Relaxed structures: amorphous Ti80Hf13Ta7 oxide

A learned potential made each cell by melting and quenching, and DFT then relaxed it at 0 K.

A cell of the glass, with its volume free (Hf4O65Ta2Ti26), relaxed in r2SCAN+rVV10:
97
Lattice="10.3703 0 0 0 10.3703 0 0 0 10.3703" pbc="T T T"
Ti 1.888 7.183 0.024
O 0.763 0.299 0.069
O 3.269 1.542 0.051
O 8.776 0.11 0.156
O 5.356 8.007 0.257
O 0.16 3.055 0.416
O 7.96 2.411 0.511
Hf 6.817 0.562 0.627
O 3.329 4.096 0.842
O 0.341 7.922 0.868
Ti 9.936 1.415 1.045
O 2.681 9.098 1.01
Ti 2.344 0.518 1.168
O 3.231 6.69 1.246
Hf 7.022 7.11 1.204
Hf 9.893 4.903 1.302
O 4.965 10.244 1.385
O 7.348 4.515 1.72
Ti 4.265 8.431 1.813
O 7.255 9.149 1.807
O 6.039 1.924 2.119
O 8.808 6.568 2.084
O 0.818 0.954 2.448
O 8.525 1.117 2.534
Ti 3.078 5.047 2.453
O 0.89 5.769 2.563
Ta 7.643 2.842 2.686
O 5.575 7.117 2.66
Ti 0.011 7.5 2.718
O 3.194 1.298 2.842
O 9.548 3.599 2.833
O 9.728 9.235 2.837
Ti 4.898 0.634 3.115
O 4.609 4.644 3.21
Ti 8.036 9.648 3.43
O 1.995 3.67 3.455
O 1.561 8.383 3.504
O 4.29 9.304 3.497
O 3.141 6.548 3.895
O 6.517 0.186 4.17
Hf 0.798 10.107 4.223
Ti 4.94 6.467 4.346
Ti 2.936 2.425 4.448
Ti 0.251 4.061 4.411
O 7.557 8.176 4.428
O 7.322 3.019 4.487
O 10.001 7.108 4.575
O 4.738 2.324 4.663
O 6.634 5.577 4.82
Ti 1.671 7.12 5.024
O 9.35 10.269 5.053
Ti 8.313 6.523 5.218
O 2.122 0.939 5.263
O 10.077 2.608 5.27
Ti 5.694 3.905 5.298
O 9.058 4.802 5.258
O 1.328 5.322 5.349
O 5.065 7.817 5.545
Ti 6.045 9.323 5.561
O 4.325 5.017 5.773
O 1.216 8.804 5.978
O 2.432 3.191 6.154
Ti 8.537 3.174 6.29
O 5.286 0.291 6.523
O 2.73 6.946 6.586
O 7.423 9.247 6.775
Ti 9.16 0.156 6.87
O 6.482 3.421 6.853
Ti 2.67 4.997 6.909
O 7.923 1.463 6.976
O 8.412 6.704 7.001
Ti 2.113 1.515 7.247
O 0.351 1.006 7.355
Ti 2.177 8.537 7.613
Ti 5.838 1.548 7.688
O 2.759 10.215 7.736
O 9.383 3.562 7.778
O 1.096 5.31 7.829
O 4.083 2.115 7.885
O 5.961 7.383 8.091
Ti 7.738 7.963 8.089
O 9.266 9.233 8.204
O 3.817 4.986 8.541
O 1.865 2.98 8.678
Ti 0.351 4.145 8.93
O 0.965 8.277 8.954
O 6.301 0.517 9.112
O 3.217 7.546 9.051
Ti 4.869 6.712 9.28
O 5.691 3.12 9.608
Ta 3.742 3.228 9.59
O 8.839 4.85 9.868
O 8.231 7.858 9.954
Ti 9.863 9.078 9.968
O 6.2 5.701 10.237
Ti 7.206 4.076 10.251
O 0.987 5.529 10.305

A cell of the glass, with its volume free (Hf5O67Ta2Ti26), relaxed in r2SCAN+rVV10:
100
Lattice="10.6193 0 0 0 10.6193 0 0 0 10.6193" pbc="T T T"
O 0.054 10.3 0.079
Hf 6.455 1.163 0.154
O 7.105 5.1 0.222
O 2.811 9.793 0.166
Ti 3.586 5.669 0.255
Ti 7.861 6.833 0.34
O 8.742 8.713 0.262
Hf 4.436 8.649 0.382
O 8.41 0.779 0.606
O 0.062 4.938 0.773
O 6.393 7.759 0.906
O 0.382 7.446 1.047
Ti 10.153 1.335 1.131
O 3.039 7.278 1.09
O 5.784 10.198 1.149
O 1.034 2.365 1.184
Ti 5.842 4.298 1.344
O 6.165 2.468 1.691
Ti 9.87 8.794 1.734
O 8.731 6.507 1.911
O 4.492 5.338 1.964
Ti 0.277 5.902 2.304
O 4.608 8.461 2.509
Ti 6.421 8.932 2.501
O 10.423 10.463 2.55
O 9.218 2.078 2.834
O 7.02 4.473 2.778
O 1.97 5.761 2.834
O 8.332 9.229 2.777
Ti 3.239 7.132 2.98
Ti 7.384 2.673 3.402
O 6.796 7.207 3.435
O 10.399 7.568 3.53
O 10.08 4.837 3.6
O 7.193 0.77 3.72
Ti 9.027 0.12 3.789
O 2.295 8.39 3.815
Hf 8.202 5.721 3.868
O 1.319 2.73 4.082
O 4.006 1.261 4.182
O 6.13 9.322 4.394
Ti 10.193 3.078 4.503
O 8.273 3.65 4.688
O 6.003 2.576 4.79
O 4.142 6.971 4.794
Ti 2.91 2.541 4.91
Ti 5.925 7.505 5.008
Ta 5.521 0.477 5.105
O 9.7 1.291 5.224
O 3.864 4.223 5.247
O 6.536 5.583 5.23
O 9.369 9.508 5.292
Ta 10.574 7.763 5.412
O 8.722 6.905 5.513
O 1.517 6.42 5.634
Ti 2.852 8.588 5.606
O 4.122 9.776 5.649
Ti 5.671 4.108 5.774
O 1.148 9.072 6.116
O 10.497 3.828 6.15
O 7.186 0.342 6.389
Ti 3.339 5.803 6.417
O 2.602 2.084 6.57
Ti 9.111 0.238 6.716
O 6.448 7.841 6.736
O 4.963 1.123 6.857
Ti 0.609 5.142 7.078
O 10.343 6.806 7.24
O 3.482 7.586 7.163
O 4.97 5.516 7.334
O 6.033 3.322 7.387
O 8.536 2.074 7.451
O 2.349 4.811 7.483
Hf 8.287 7.02 7.625
Ti 6.552 1.511 7.85
O 8.102 4.892 7.959
O 8.639 8.928 8.094
O 10.155 0.18 8.215
Ti 3.362 1.456 8.194
Ti 5.137 7.705 8.182
O 2.536 10.517 8.252
Ti 8.928 3.328 8.663
O 0.019 4.549 8.779
Hf 6.215 4.747 8.907
O 6.739 6.798 8.986
O 7.333 0.27 9.071
O 5.115 9.174 9.095
O 5.064 1.473 9.267
O 2.277 2.461 9.317
O 1.22 7.926 9.298
O 7.275 2.903 9.505
Ti 8.958 10.074 9.543
O 9.25 6.643 9.607
Ti 1.539 9.7 9.581
O 4.368 6.857 9.73
O 9.976 2.469 10.039
Ti 0.395 6.411 10.029
O 2.052 5.146 10.135
Ti 1.031 3.395 10.267
O 4.781 4.226 10.304

A cell of the glass, with its volume free (Hf4O65Ta2Ti26), relaxed in r2SCAN+rVV10:
97
Lattice="10.2712 0 0 0 10.2712 0 0 0 10.2712" pbc="T T T"
Ta 9.144 8.632 0.005
O 3.396 1.068 0.122
O 9.658 5.477 0.321
O 5.434 9.401 0.694
O 7.132 4.664 0.789
O 2.165 7.766 0.847
Ti 4.978 1.191 0.94
O 1.592 4.202 0.962
Ti 4.11 7.709 1.185
O 8.107 10.09 1.163
O 8.16 7.535 1.3
O 1.148 1.568 1.426
Ti 3.474 4.184 1.485
O 8.697 2.057 1.587
Ti 0.043 3.175 1.6
O 0.085 9.117 1.551
Ti 8.28 5.683 1.684
O 3.913 5.851 1.736
O 4.797 2.739 2.004
Ti 6.77 9.144 2.169
Ti 9.669 0.489 2.499
O 5.643 7.606 2.492
O 6.03 0.528 2.565
Ti 1.444 8.301 2.626
O 9.468 4.508 2.652
O 3.367 8.768 2.686
O 1.427 6.54 2.937
O 2.6 3.549 3.136
Ti 1.853 1.645 3.449
O 10.228 2.344 3.375
O 7.543 5.797 3.416
O 1.194 10.25 3.436
O 3.621 1.019 3.634
O 7.317 2.928 3.805
O 8.873 0.07 3.937
O 9.981 7.903 3.904
O 7.241 8.642 3.933
Hf 5.596 1.84 4.069
Ti 6.375 6.929 4.135
Ti 8.848 3.648 4.266
Ti 3.637 9.53 4.472
Ti 2.914 3.948 4.914
Hf 1.013 6.514 4.872
O 2.093 8.338 4.881
O 4.629 3.439 5.018
O 5.377 0.058 5.082
O 0.281 4.616 5.133
O 4.785 8.03 5.134
Ti 8.926 8.645 5.138
O 1.787 2.368 5.189
O 2.952 5.803 5.156
O 5.584 5.729 5.359
O 9.317 2.407 5.744
O 7.894 4.609 5.86
O 7.541 7.384 5.856
O 2.987 0.048 6.075
O 6.376 2.197 6.116
O 0.004 9.75 6.176
Ti 6.115 4.11 6.303
Ti 6.17 9.119 6.268
O 7.818 9.929 6.307
Ti 4.181 6.705 6.431
O 9.982 7.177 6.36
Ti 0.666 3.236 6.572
Ti 1.761 9.246 6.679
Ti 9.188 0.945 6.795
O 2.349 4.038 6.804
Ti 8.633 5.987 6.904
O 2.637 7.575 7.249
O 4.676 5.173 7.544
O 5.456 7.721 7.479
O 0.501 1.643 7.612
O 10.039 4.592 7.73
O 5.692 10.135 7.839
Ti 6.14 1.708 7.929
O 4.334 2.282 7.911
O 6.563 3.653 8.079
O 8.088 1.491 8.209
Ti 3.504 3.767 8.325
O 7.673 6.062 8.357
O 1.787 9.663 8.568
O 1.934 3.104 9.063
O 2.083 5.825 9.079
Ti 2.088 7.768 9.224
Ti 5.741 8.57 9.174
O 7.596 8.783 9.175
O 0.134 7.73 9.263
Hf 6.143 5.159 9.443
Ta 0.637 4.699 9.477
Hf 1.426 1.184 9.61
O 3.831 8.264 9.559
O 9.784 0.228 9.722
O 6.371 1.613 10.004
O 9.923 2.83 9.964
O 4.344 4.175 9.993
Ti 8.356 1.439 10.16
O 5.68 6.951 10.155

A cell of the glass, with its volume free (Hf4O65Ta2Ti26), relaxed in r2SCAN+rVV10:
97
Lattice="10.3995 0 0 0 10.3995 0 0 0 10.3995" pbc="T T T"
O 6.031 10.013 0.002
Hf 9.75 0.109 0.127
O 1.392 0.648 0.104
O 9.949 2.256 0.432
Ti 6.743 8.208 0.398
O 2.907 8.89 0.354
O 8.527 8.853 0.488
Ti 1.468 2.507 0.704
Ti 4.417 6.005 0.774
O 7.81 4.024 0.922
Hf 9.027 5.619 0.923
O 1.222 4.47 0.974
O 5.96 2.252 1.218
O 5.325 7.444 1.263
O 3.166 2.307 1.419
O 5.245 4.483 1.36
Ti 6.455 0.529 1.5
O 8.31 0.851 1.464
O 0.761 6.918 1.948
O 0.058 9.505 1.854
Hf 1.881 8.776 2.068
Ti 9.284 2.441 2.197
O 3.17 6.043 2.315
O 0.777 2.4 2.544
O 8.542 6.816 2.477
Ti 8.83 8.629 2.502
O 6.976 9.152 2.478
O 9.695 4.455 2.577
O 4.96 0.185 2.685
Ti 1.21 5.376 2.683
Ti 6.162 3.655 2.776
Ti 3.67 1.521 2.92
O 2.25 0.219 2.989
O 7.627 2.62 3.241
O 6.859 5.128 3.727
O 9.543 1.22 3.768
O 4.874 2.898 3.765
O 5.139 7.477 3.949
O 2.531 8.17 3.855
Ti 3.537 6.537 4.097
Ti 1.024 1.235 4.17
Ti 8.798 5.254 4.151
O 9.359 8.799 4.179
Ti 5.736 9.432 4.198
O 2.262 4.986 4.328
O 2.634 2.265 4.364
O 0.154 5.931 4.422
O 6.746 0.527 4.574
Ti 8.054 1.668 4.918
O 4.634 5.23 5.042
Ti 6.269 6.466 5.103
O 8.793 3.767 5.179
O 4.186 9.754 5.191
O 8.185 6.519 5.346
Ti 3.569 3.627 5.365
O 6.74 8.461 5.455
O 1.29 10.187 5.565
O 0.514 2.185 5.713
Ti 2.7 8.991 5.813
O 2.753 7.037 5.891
Hf 8.72 8.504 6.008
Ta 1.259 5.755 6.095
O 8.875 0.244 6.204
O 7.377 2.388 6.548
O 0.199 7.725 6.534
O 4.081 2.435 6.667
O 2.348 4.269 6.659
O 6.035 6.278 6.884
Ti 0.214 1.02 7
O 10.053 5.078 7.015
Ti 8.726 3.837 7.133
O 6.27 10.372 7.581
O 3.333 9.07 7.733
Ti 7.741 1.109 7.913
O 9.555 2.431 7.85
O 8.459 7.491 7.923
O 1.737 0.932 7.977
O 1.523 6.326 8.046
Ti 3.344 2.217 8.313
Ti 10.308 7.338 8.377
O 7.562 4.53 8.488
Ti 6.828 6.358 8.48
O 9.163 0.135 8.634
Ti 5.065 9.639 8.596
O 5.912 8.006 9.046
O 3.896 0.613 9.198
O 4.654 3.072 9.227
O 0.601 8.84 9.215
O 7.165 2.067 9.294
O 1.975 3.26 9.315
Ti 2.259 9.799 9.31
Ti 1.604 5.106 9.509
O 5.536 5.45 9.575
O 10.231 5.947 9.736
Ta 6.273 3.631 10.036
O 2.978 6.018 10.063
O 7.619 6.603 10.322

A cell of the glass, with its volume free (Hf4O68Ta4Ti25), relaxed in r2SCAN+rVV10:
101
Lattice="10.4496 0 0 0 10.4496 0 0 0 10.4496" pbc="T T T"
O 8.596 7.113 0.003
O 3.25 1.634 0.065
Ti 3.142 7.751 0.095
Ti 10.071 8.064 0.306
O 3.986 9.621 0.297
Ti 1.192 5.332 0.511
Ti 6.149 10.181 0.832
O 2.888 5.799 0.874
O 7.8 0.441 1.047
O 1.342 3.483 1.038
O 5.384 3.17 1.117
Ti 4.674 5.15 1.143
O 6.472 5.802 1.137
Ti 9.608 0.662 1.337
O 1.243 0.776 1.307
O 6.409 8.474 1.326
O 8.333 3.567 1.392
Ti 3.089 0.332 1.826
O 2.545 8.417 1.769
O 10.011 9.229 1.811
O 0.389 6.151 1.996
O 5.028 0.639 2.054
O 4.563 6.849 2.334
O 9.786 1.734 2.728
O 3.04 2.015 2.706
Ti 5.072 2.495 2.95
O 4.503 4.453 2.875
O 8.283 7.359 2.882
Ti 1.192 2.664 2.985
Hf 6.482 6.581 3.148
O 6.798 2.253 3.266
Ti 8.292 3.364 3.262
Ti 3.455 7.936 3.303
O 10.167 4.03 3.517
Ti 9.401 8.576 3.454
O 2.696 10.014 3.508
O 7.509 4.87 3.627
Ti 0.691 5.609 3.684
O 2.022 4.167 3.806
O 2.476 6.541 3.935
O 5.511 8.401 3.944
O 8.212 9.76 4.014
O 1.237 1.684 4.617
O 10.218 7.012 4.675
O 0.149 9.722 4.681
O 4.751 3.045 4.815
O 4.874 0.546 4.944
Hf 3.666 4.842 4.905
O 5.377 5.944 4.869
Ti 1.86 10.161 5.172
O 8.536 2.186 5.404
O 3.314 8.732 5.354
Ta 5.345 9.286 5.571
Hf 8.895 0.199 5.69
O 7.595 7.085 5.79
Ti 4.445 1.863 6.237
O 2.943 3.353 6.319
O 0.476 4.006 6.252
Ti 9.305 7.31 6.273
O 7.034 9.793 6.308
Ti 1.315 2.345 6.363
O 2.723 0.875 6.483
O 7.347 4.448 6.504
O 2.659 6.101 6.494
Ta 6.23 5.949 6.711
O 0.178 0.838 6.832
O 5.006 7.684 6.817
O 1.47 8.907 6.88
O 6.172 1.889 7.014
Ti 7.815 2.767 6.99
Ti 3.071 7.729 6.996
O 9.347 8.985 6.95
O 4.717 4.827 7.12
O 4.83 10.22 7.417
O 9.919 6.287 7.603
O 8.281 0.896 7.801
Ta 0.221 4.617 8.047
Ti 0.371 9.85 8.009
Ti 6.703 0.088 8.091
O 9.224 3.358 8.137
Ti 3.314 4.105 8.165
O 4.067 2.306 8.269
O 1.458 2.884 8.434
O 6.8 6.377 8.481
O 3.076 8.471 8.771
O 1.911 5.196 8.916
Hf 3.624 0.154 8.987
O 1.604 0.357 9.058
O 7.029 3.221 9.32
O 6.748 9.084 9.323
O 5.668 0.849 9.648
O 9.925 9.4 9.595
O 4.333 4.366 9.705
Ti 5.354 2.757 9.815
O 10.021 4.761 9.966
O 4.746 6.949 10.143
Ti 1.463 1.978 10.233
Ti 8.729 3.362 10.157
O 1.162 7.259 10.218
Ta 6.703 7.295 10.173
O 9.876 1.854 10.313

A cell of the glass, with its volume free (Hf4O67Ta2Ti27), relaxed in r2SCAN+rVV10:
100
Lattice="10.3826 0 0 0 10.3826 0 0 0 10.3826" pbc="T T T"
O 4.577 5.818 0.273
O 10.192 7.179 0.309
O 4.331 9.064 0.578
O 1.577 2.001 0.734
Ti 8.243 7.383 0.739
O 10.045 4.046 0.776
O 7.658 10.242 0.837
O 6.314 3.847 1.125
O 4.723 1.383 1.219
Ti 1.408 3.741 1.23
Ta 8.285 4.298 1.321
O 6.456 7.93 1.339
Ti 1.142 8.036 1.437
O 7.996 2.098 1.466
Hf 2.873 0.447 1.599
O 1.141 9.788 1.553
Ti 4.805 4.717 1.752
O 2.794 7.081 1.846
Ti 6.158 2.05 2.11
Ti 4.377 7.834 2.066
O 9.13 8.624 2.139
O 3.181 3.975 2.151
O 8.572 6.146 2.153
Ti 8.37 0.032 2.607
O 3.269 9.294 2.929
O 0.871 3.987 2.955
O 5.085 6.015 2.996
O 0.536 7.036 3.07
O 5.235 3.194 3.17
O 8.173 3.909 3.193
O 6.576 0.589 3.268
O 9.802 0.893 3.255
O 2.483 1.573 3.309
Ta 9.099 7.487 3.767
O 5.13 8.203 3.889
Ti 3.564 2.988 4.006
Hf 1.179 5.437 4.225
O 8.053 9.268 4.195
O 7.465 6.734 4.255
Hf 0.806 1.354 4.59
Ti 5.797 6.553 4.73
Ti 6.181 9.588 4.728
O 9.596 5.59 4.81
O 2.572 7.036 4.761
Ti 3.01 8.893 4.791
O 2.884 4.404 4.858
Ti 8.21 4.052 5.001
O 4.335 10.285 5.048
O 1.442 9.749 5.112
O 8.084 2.306 5.332
O 4.874 2.775 5.426
O 0.471 3.195 5.407
O 6.51 4.716 5.367
O 9.928 7.87 5.513
O 2.63 1.935 5.86
O 6.282 8.165 5.988
O 6.411 0.372 6.216
O 10.087 0.7 6.2
O 4.734 6.048 6.225
Ti 4.628 1.195 6.379
O 1.253 5.47 6.422
Ti 8.217 0.955 6.555
Ti 2.986 6.436 6.573
Ti 1.806 3.404 6.652
O 3.226 8.36 6.706
Ti 0.156 9.314 6.749
Ti 5.272 4.171 6.768
Ti 9.759 6.194 6.775
O 8.787 4.458 6.868
O 8.606 9.434 7.212
O 3.402 4.426 7.455
O 8.041 6.747 7.46
O 0.411 7.627 7.748
Ti 7.186 8.29 7.664
O 5.219 2.449 7.778
O 4.019 0.342 7.877
O 8.054 1.667 8.087
O 6.266 4.759 8.142
O 1.34 10.003 8.07
O 1.291 2.564 8.212
O 2.912 6.689 8.474
Ti 8.066 4.759 8.602
O 9.993 5.484 8.631
O 5.436 8.578 8.67
Hf 3.297 8.927 8.736
Ti 1.144 1.126 9.302
Ti 4.57 1.578 9.32
Ti 0.915 6.639 9.288
Ti 3.541 4.981 9.41
O 7.738 8.359 9.542
O 6.18 0.726 9.595
O 9.827 0.849 9.832
O 8.118 3.343 9.766
O 2.916 0.438 9.89
O 3.933 3.266 9.855
Ti 8.108 1.397 9.972
O 1.896 8.179 10.058
O 1.88 5.085 10.204
O 7.859 5.758 10.263
Ti 6.193 9.215 10.345
